Relaxed structures from a DFT study of F on O's site in amorphous Ga-Zn oxide (Ga:Zn = 1:5)

They can include metastable forms and reference structures, such as a clean host or a free molecule. Learned potentials proposed many of the starting structures, and made any amorphous part.

A periodic cell (FGa12O77Zn60, charge +1), relaxed in r2SCAN:
150
Lattice="12.244 0 0 0 12.244 0 0 0 12.244" pbc="T T T"
O 2.687 9.765 0.031
Ga 0.96 3.563 0.23
O 7.633 10.328 0.156
O 5.017 12.075 0.233
Ga 3.817 8.315 0.32
O 10.286 9.934 0.284
Zn 5.755 10.278 0.433
Zn 7.662 2.544 0.62
O 0.887 5.343 0.639
O 0.027 0.335 0.691
Ga 8.777 8.98 0.746
O 9.486 2.28 0.994
Zn 5.8 4.467 1.144
Zn 2.738 5.814 1.137
Zn 11.477 6.255 1.299
O 9.687 5.559 1.484
O 5.184 8.825 1.635
Zn 11.256 11.202 1.606
O 3.126 1.374 1.763
O 0.543 2.789 1.813
O 4.048 4.669 1.832
O 0.301 9.783 1.802
Ga 1.217 1.068 1.899
O 2.682 7.672 1.879
Zn 2.217 9.824 1.92
Zn 5.165 0.746 1.992
O 6.252 2.482 1.995
O 9.475 11.885 2.091
O 6.481 5.953 2.48
Ga 9.506 1.434 2.604
O 8.286 8.973 2.579
Zn 6.592 7.872 2.691
Zn 3.466 3.027 2.828
Zn 8.419 5.597 2.877
O 6.007 11.472 2.896
O 12.129 6.852 3.044
Zn 7.933 10.995 2.967
Zn 11.987 8.835 3.319
Zn 4.917 9.86 3.307
O 1.014 0.284 3.527
Zn 4.913 5.381 3.523
Zn 1.885 7.09 3.531
O 3.124 10.475 3.485
Zn 0.096 3.496 3.578
O 10.811 2.085 3.705
O 8.113 1.528 3.831
Ga 6.733 2.827 3.923
O 1.998 3.682 3.971
O 4.981 3.507 4.164
O 7.933 4.239 4.303
Zn 2.692 0.048 4.391
Zn 10.819 6.381 4.4
O 8.867 6.728 4.463
O 5.972 8.607 4.482
Zn 9.062 8.657 4.46
O 4.373 0.916 4.63
O 3.448 6.219 4.585
Zn 11.882 0.813 4.739
Zn 9.64 3.345 4.79
O 11.192 4.511 4.787
O 1.21 8.438 4.787
O 10.863 9.194 4.795
Zn 5.967 12.004 4.837
O 7.853 11.223 4.943
Zn 2.497 9.764 5.196
Ga 2.632 4.707 5.305
Zn 8.849 0.581 5.515
Zn 4.784 7.485 5.601
Zn 7.646 5.676 5.674
Ga 4.642 2.197 5.947
O 6.497 2.299 5.925
Zn 6.944 9.681 5.93
O 10.645 12.22 5.969
Ga 12.209 8.506 6.151
O 2.149 11.452 6.188
O 0.419 1.787 6.282
O 11.292 6.883 6.346
O 3.705 8.851 6.38
O 9.321 2.411 6.456
O 3.618 3.64 6.531
O 5.592 10.956 6.518
O 5.856 6.13 6.551
O 8.688 9.036 6.561
O 1.365 4.93 6.663
Zn 11.63 4.91 6.654
Zn 10.078 10.518 6.657
Zn 1.674 2.908 7.099
Zn 0.441 11.941 7.063
O 11.938 10.02 7.204
Zn 3.757 11.262 7.235
Ga 7.689 2.49 7.336
Zn 9.672 7.412 7.262
Zn 11.033 1.969 7.424
O 4.427 1.009 7.52
O 8.451 5.957 7.461
Zn 4.577 5.081 7.605
O 7.846 0.746 7.898
O 1.153 8.005 7.892
Zn 6.128 12.224 7.878
Ga 2.958 8.503 7.996
O 10.939 3.907 8.155
Zn 1.606 6.119 8.168
Zn 6.818 6.757 8.248
O 3.535 6.786 8.416
O 11.942 0.611 8.684
O 9.671 10.886 8.723
O 7.503 3.552 8.78
Zn 9.111 4.645 8.769
Zn 8.598 9.371 8.814
O 2.058 2.615 8.905
Zn 11.996 9.004 8.923
O 3.445 10.044 8.941
O 10.235 8.122 9.042
O 6.893 8.615 8.988
Zn 3.701 1.609 9.192
Zn 8.833 0.266 9.385
O 4.389 4.408 9.387
Zn 5.327 9.729 9.582
O 6.15 11.483 9.678
O 1.066 5.332 9.839
Zn 11.245 11.432 9.856
Zn 0.908 1.442 9.963
Zn 11.601 4.321 9.951
O 6.307 6.117 10.027
Zn 2.62 4.065 10.069
Zn 6.154 3.936 10.175
Zn 4.381 6.31 10.166
O 0.369 10.143 10.392
O 2.528 0.435 10.544
O 9.885 5.226 10.49
O 5.017 2.028 10.62
Zn 2.322 10.754 10.643
Zn 10.197 7.175 10.701
O 9.994 0.335 10.909
Zn 6.866 7.758 10.912
Ga 5.818 0.442 10.968
O 12.109 2.814 11.126
Zn 1.186 6.599 11.301
O 5.22 8.764 11.286
F 7.518 1.014 11.531
O 3.174 6.78 11.602
O 2.634 3.298 11.83
O 11.775 7.424 11.842
O 8.519 7.509 11.876
Zn 3.405 1.504 11.99
O 7.08 4.192 11.993
Zn 10.935 1.604 12.127
Zn 8.72 5.31 12.091
Zn 12.141 9.31 12.122
Zn 9.034 11.604 12.243

A periodic cell (FGa12O77Zn60, charge +1), relaxed in HSE06:
150
Lattice="12.244 0 0 0 12.244 0 0 0 12.244" pbc="T T T"
O 2.702 9.766 0.032
Zn 9.047 11.595 0.029
Ga 0.95 3.565 0.226
O 7.638 10.326 0.157
O 5.034 12.07 0.247
Ga 3.817 8.313 0.321
O 10.283 9.93 0.316
Zn 5.76 10.268 0.425
Zn 7.654 2.537 0.599
O 0.888 5.341 0.632
O 0.028 0.35 0.706
Ga 8.771 8.98 0.752
O 9.475 2.273 0.989
Zn 2.748 5.808 1.113
Zn 5.817 4.458 1.165
Zn 11.477 6.249 1.296
O 9.686 5.551 1.485
O 5.179 8.828 1.636
Zn 11.27 11.21 1.618
O 3.123 1.382 1.757
O 0.544 2.8 1.811
O 4.052 4.666 1.827
O 0.305 9.783 1.803
Ga 1.219 1.085 1.903
O 2.692 7.659 1.875
Zn 2.221 9.819 1.914
Zn 5.169 0.745 1.993
O 6.263 2.485 1.998
O 9.48 11.892 2.102
O 6.483 5.955 2.488
Ga 9.505 1.44 2.598
O 8.28 8.971 2.579
Zn 6.58 7.876 2.698
Zn 3.465 3.033 2.83
Zn 8.418 5.597 2.884
O 6.009 11.481 2.916
O 12.135 6.835 3.044
Zn 7.933 10.996 2.973
Zn 12.002 8.81 3.307
Zn 4.919 9.87 3.302
O 1.018 0.3 3.523
Zn 4.906 5.373 3.516
Zn 1.896 7.087 3.529
O 3.121 10.466 3.486
Zn 0.095 3.509 3.575
O 10.805 2.089 3.699
O 8.118 1.538 3.824
Ga 6.737 2.832 3.926
O 1.999 3.689 3.975
O 4.991 3.506 4.162
O 7.934 4.237 4.316
Zn 2.689 0.033 4.393
Zn 10.828 6.381 4.41
O 8.874 6.726 4.461
O 5.969 8.612 4.486
Zn 9.063 8.653 4.46
O 4.363 0.922 4.632
O 3.452 6.212 4.591
Zn 11.89 0.837 4.735
Zn 9.637 3.338 4.797
O 11.185 4.508 4.789
O 1.212 8.429 4.788
O 10.869 9.164 4.776
Zn 5.978 12.026 4.847
O 7.867 11.229 4.946
Zn 2.492 9.757 5.195
Ga 2.642 4.701 5.306
Zn 8.876 0.585 5.485
Zn 4.78 7.491 5.607
Zn 7.649 5.687 5.677
O 6.495 2.274 5.924
Zn 6.943 9.697 5.923
Ga 4.642 2.185 5.952
O 10.662 12.207 5.954
Ga 12.197 8.507 6.132
O 2.142 11.443 6.188
O 0.422 1.791 6.288
O 11.303 6.882 6.352
O 3.705 8.86 6.384
O 9.315 2.387 6.458
O 3.628 3.635 6.523
O 5.598 10.971 6.517
Zn 11.644 4.907 6.646
O 5.857 6.137 6.556
O 8.689 9.04 6.556
O 1.378 4.925 6.663
Zn 10.072 10.524 6.672
Zn 1.683 2.91 7.101
Zn 0.427 11.934 7.056
O 11.927 10.005 7.196
Zn 3.757 11.252 7.226
Ga 7.685 2.481 7.334
Zn 9.681 7.419 7.257
Zn 11.039 1.969 7.425
O 4.414 1.004 7.519
O 8.458 5.973 7.458
Zn 4.579 5.077 7.606
O 1.158 8.009 7.893
Zn 6.117 12.227 7.892
O 7.817 0.773 7.961
Ga 2.953 8.505 7.991
O 10.938 3.906 8.146
Zn 1.612 6.127 8.163
Zn 6.823 6.766 8.245
O 3.536 6.792 8.404
O 11.944 0.608 8.685
O 7.492 3.58 8.745
O 9.658 10.896 8.724
Zn 9.114 4.65 8.756
Zn 8.608 9.362 8.812
O 2.063 2.611 8.904
Zn 12.001 8.998 8.915
O 3.442 10.033 8.939
O 10.233 8.124 9.044
O 6.896 8.62 8.99
Zn 3.691 1.588 9.196
Zn 8.815 0.256 9.42
O 4.388 4.422 9.394
Zn 5.321 9.721 9.59
O 6.113 11.482 9.688
O 1.065 5.332 9.828
Zn 11.236 11.435 9.85
Zn 11.599 4.321 9.942
Zn 0.909 1.446 9.96
O 6.305 6.126 10.021
Zn 2.62 4.059 10.067
Zn 6.166 3.968 10.162
Zn 4.379 6.325 10.152
O 0.354 10.137 10.391
O 9.885 5.229 10.481
O 2.516 0.429 10.551
O 4.993 2.015 10.627
Zn 2.31 10.747 10.643
Zn 10.193 7.175 10.703
O 9.997 0.321 10.929
Zn 6.871 7.758 10.906
Ga 5.801 0.44 10.974
O 12.103 2.818 11.126
Zn 1.183 6.586 11.297
O 5.222 8.754 11.292
F 7.508 1.019 11.502
O 3.175 6.786 11.597
O 2.618 3.303 11.829
O 11.776 7.421 11.838
O 8.521 7.517 11.88
Zn 3.396 1.515 11.986
O 7.081 4.194 11.99
Zn 10.934 1.605 12.127
Zn 8.731 5.303 12.089
Zn 12.123 9.307 12.124

A periodic cell (FGa12O77Zn60, charge -1), relaxed in r2SCAN:
150
Lattice="12.244 0 0 0 12.244 0 0 0 12.244" pbc="T T T"
O 2.748 9.811 0.11
O 7.591 10.097 0.055
Ga 0.9 3.553 0.236
Ga 3.771 8.269 0.439
O 10.269 9.819 0.405
Zn 5.728 10.327 0.433
O 0.119 0.253 0.748
O 0.87 5.323 0.655
Ga 8.762 8.886 0.822
O 9.604 2.358 0.879
Zn 5.812 3.845 0.984
Zn 2.848 5.584 1.009
Zn 11.471 6.221 1.314
O 9.679 5.553 1.558
Zn 11.189 11.188 1.555
Zn 5.372 0.509 1.69
O 3.14 1.251 1.738
O 4.169 4.449 1.735
O 5.149 8.951 1.699
O 0.557 2.758 1.824
O 0.34 9.797 1.784
Ga 1.252 1.05 1.941
O 2.851 7.387 1.875
Zn 2.21 10.166 1.903
O 9.409 11.925 2.041
O 6.071 2.283 2.13
Ga 9.453 1.516 2.472
O 6.51 6.067 2.491
O 8.268 9.008 2.648
Zn 6.544 7.944 2.736
Zn 3.667 2.827 2.929
Zn 8.353 5.6 2.923
O 12.153 6.819 3.047
O 6.034 11.511 3.023
Zn 7.962 11.029 3.051
Zn 4.942 5.37 3.345
Zn 12.031 8.8 3.266
Zn 4.917 9.934 3.398
Zn 1.927 7.064 3.499
O 3.103 10.515 3.534
O 1.006 0.272 3.571
O 10.784 2.076 3.644
Zn 0.154 3.469 3.604
O 8.15 1.571 3.784
Ga 6.681 2.783 3.935
O 2.08 3.555 3.982
O 5.011 3.609 4.253
O 7.893 4.21 4.366
Zn 10.815 6.358 4.388
Zn 2.643 0.063 4.496
O 3.486 6.172 4.55
O 8.876 6.702 4.514
Zn 9.049 8.636 4.517
O 5.954 8.658 4.546
Zn 11.854 0.86 4.728
O 4.27 0.976 4.703
O 10.879 9.133 4.723
Zn 9.622 3.318 4.768
O 11.197 4.477 4.768
O 1.224 8.409 4.775
Zn 5.987 12.146 4.947
O 7.874 11.263 5.008
Zn 2.489 9.739 5.225
Ga 2.743 4.628 5.275
Zn 8.914 0.606 5.425
Zn 4.778 7.44 5.581
Zn 7.655 5.649 5.744
O 6.469 2.033 5.861
Zn 6.926 9.732 5.973
O 10.675 12.191 5.964
Ga 4.611 2.127 6.096
Ga 12.158 8.502 6.094
O 0.397 1.809 6.289
O 11.275 6.869 6.348
O 2.129 11.405 6.255
O 3.711 8.823 6.389
O 9.282 2.352 6.454
O 3.663 3.63 6.606
O 1.4 4.883 6.606
Zn 11.654 4.897 6.626
O 5.878 6.169 6.606
O 8.683 9.053 6.577
O 5.597 11.009 6.593
Zn 9.996 10.588 6.792
Zn 0.392 11.914 7.042
Zn 1.682 2.889 7.135
O 11.869 9.978 7.204
Ga 7.629 2.389 7.319
Zn 9.682 7.438 7.306
Zn 3.753 11.235 7.311
Zn 11.007 1.966 7.463
O 8.479 5.99 7.523
O 4.389 0.982 7.627
Zn 4.666 5.046 7.655
O 1.121 7.95 7.861
Ga 2.918 8.443 7.977
O 7.762 0.759 8.091
O 10.925 3.91 8.109
Zn 1.588 6.057 8.135
Zn 6.102 12.166 8.099
Zn 6.852 6.817 8.278
O 7.215 3.744 8.445
O 3.507 6.734 8.404
O 11.939 0.573 8.671
Zn 9.039 4.517 8.774
O 9.574 10.998 8.766
O 2.122 2.526 8.922
Zn 12.016 8.953 8.915
Zn 8.569 9.446 8.909
O 3.335 9.962 8.963
O 10.201 8.182 9.087
O 6.87 8.672 9.068
Zn 3.76 1.468 9.375
O 4.391 4.399 9.452
Zn 8.811 0.469 9.66
Zn 5.21 9.668 9.682
O 1.007 5.283 9.803
Zn 11.229 11.364 9.825
O 5.567 11.527 9.825
Zn 0.901 1.394 9.948
Zn 11.508 4.253 9.95
F 9.235 2.549 9.996
Zn 2.587 4.041 10.029
O 6.288 6.173 10.044
Zn 6.208 4.086 10.114
Zn 4.352 6.342 10.175
O 0.37 10.069 10.402
O 9.834 5.225 10.484
O 2.462 0.41 10.663
Zn 10.167 7.145 10.695
Zn 2.292 10.718 10.666
O 4.951 1.889 10.918
Zn 6.862 7.792 10.995
O 10.191 0.113 11.09
O 12.132 2.779 11.109
Zn 1.157 6.535 11.291
Ga 5.807 0.284 11.361
O 7.613 0.683 11.352
O 5.158 8.681 11.368
O 3.111 6.778 11.57
Zn 8.225 2.439 11.793
O 2.599 3.414 11.849
O 11.753 7.377 11.837
O 7.159 4.065 11.885
O 8.513 7.418 11.931
Zn 11.053 1.484 12.132
Zn 3.334 1.628 12.053
Zn 12.094 9.263 12.133
Zn 8.72 5.311 12.16
Zn 8.848 11.568 12.242

A periodic cell (FGa12O77Zn60, charge -1), relaxed in HSE06:
150
Lattice="12.244 0 0 0 12.244 0 0 0 12.244" pbc="T T T"
Zn 8.832 11.579 0.014
O 2.758 9.807 0.111
O 7.59 10.094 0.052
Ga 0.896 3.549 0.233
Ga 3.767 8.263 0.439
O 10.266 9.816 0.423
Zn 5.725 10.307 0.428
O 0.87 5.315 0.647
O 0.11 0.272 0.768
Ga 8.758 8.892 0.821
O 9.59 2.35 0.887
Zn 5.814 3.826 0.979
Zn 2.849 5.584 0.995
Zn 11.472 6.214 1.309
O 9.677 5.549 1.554
Zn 11.184 11.195 1.55
Zn 5.376 0.518 1.714
O 3.122 1.258 1.745
O 4.171 4.45 1.72
O 5.142 8.941 1.698
O 0.549 2.773 1.825
O 0.336 9.804 1.782
O 2.854 7.378 1.873
Zn 2.204 10.169 1.896
Ga 1.239 1.069 1.957
O 9.398 11.93 2.046
O 6.085 2.289 2.14
Ga 9.443 1.516 2.478
O 6.513 6.073 2.502
O 8.264 9.006 2.642
Zn 6.538 7.947 2.743
Zn 3.655 2.845 2.919
Zn 8.352 5.602 2.925
O 12.158 6.808 3.043
O 6.03 11.505 3.034
Zn 7.956 11.023 3.054
Zn 4.939 5.363 3.33
Zn 12.043 8.782 3.252
Zn 4.911 9.931 3.388
Zn 1.935 7.056 3.5
O 3.097 10.509 3.531
O 1.009 0.292 3.58
O 10.774 2.076 3.643
Zn 0.148 3.485 3.6
O 8.148 1.582 3.793
Ga 6.677 2.793 3.944
O 2.076 3.57 3.982
O 5.005 3.61 4.245
O 7.891 4.212 4.372
Zn 10.821 6.359 4.392
Zn 2.647 0.055 4.496
O 8.882 6.702 4.511
Zn 9.051 8.633 4.512
O 5.949 8.66 4.549
O 3.49 6.165 4.553
Zn 11.854 0.878 4.733
O 4.273 0.972 4.719
O 10.883 9.114 4.703
Zn 9.616 3.312 4.771
O 11.188 4.476 4.768
O 1.224 8.405 4.771
O 7.88 11.265 5.009
Zn 5.993 12.149 4.951
Zn 2.481 9.738 5.222
Ga 2.759 4.62 5.274
Zn 8.926 0.607 5.419
Zn 4.772 7.444 5.585
Zn 7.654 5.66 5.743
O 6.466 2.049 5.873
Zn 6.926 9.74 5.967
O 10.683 12.18 5.954
Ga 4.613 2.112 6.11
Ga 12.149 8.505 6.073
O 0.4 1.811 6.299
O 11.287 6.871 6.349
O 2.127 11.401 6.254
O 3.703 8.827 6.389
O 9.285 2.345 6.459
O 3.674 3.623 6.601
O 1.418 4.879 6.608
Zn 11.674 4.896 6.614
O 5.875 6.177 6.61
O 8.686 9.056 6.57
O 5.6 11.012 6.596
Zn 9.997 10.591 6.802
Zn 0.384 11.912 7.039
Zn 1.689 2.893 7.142
O 11.867 9.964 7.193
Ga 7.636 2.387 7.322
Zn 9.691 7.443 7.298
Zn 3.753 11.226 7.304
Zn 11.014 1.971 7.466
O 8.481 6.005 7.517
O 4.384 0.974 7.633
Zn 4.659 5.049 7.655
O 1.129 7.95 7.868
Ga 2.917 8.445 7.973
O 7.752 0.767 8.101
O 10.936 3.917 8.103
Zn 1.599 6.062 8.135
Zn 6.099 12.168 8.102
Zn 6.855 6.832 8.27
O 7.242 3.747 8.441
O 3.514 6.742 8.398
O 11.941 0.571 8.673
Zn 9.057 4.535 8.757
O 9.569 11.002 8.767
O 2.132 2.522 8.924
Zn 12.02 8.949 8.904
Zn 8.587 9.435 8.911
O 3.34 9.952 8.961
O 10.204 8.178 9.085
O 6.876 8.681 9.067
Zn 3.753 1.441 9.385
O 4.398 4.415 9.459
Zn 8.802 0.465 9.669
Zn 5.212 9.669 9.689
O 1.018 5.276 9.798
Zn 11.22 11.373 9.828
O 5.564 11.527 9.828
Zn 0.902 1.402 9.944
Zn 11.514 4.253 9.946
F 9.245 2.535 10.004
Zn 2.601 4.027 10.037
O 6.293 6.187 10.034
Zn 6.231 4.123 10.095
Zn 4.355 6.356 10.168
O 0.355 10.064 10.399
O 9.841 5.229 10.478
O 2.446 0.395 10.662
Zn 10.169 7.146 10.699
Zn 2.281 10.704 10.664
O 4.929 1.87 10.932
Zn 6.867 7.799 10.987
O 10.184 0.105 11.104
O 12.129 2.779 11.112
Zn 1.157 6.52 11.288
Ga 5.803 0.284 11.358
O 7.604 0.685 11.354
O 5.155 8.669 11.368
O 3.113 6.778 11.569
Zn 8.225 2.438 11.791
O 11.759 7.375 11.833
O 2.587 3.397 11.852
O 7.158 4.066 11.878
O 8.516 7.427 11.931
Zn 11.042 1.488 12.135
Zn 3.312 1.605 12.055
Zn 12.08 9.26 12.133
Zn 8.722 5.315 12.154
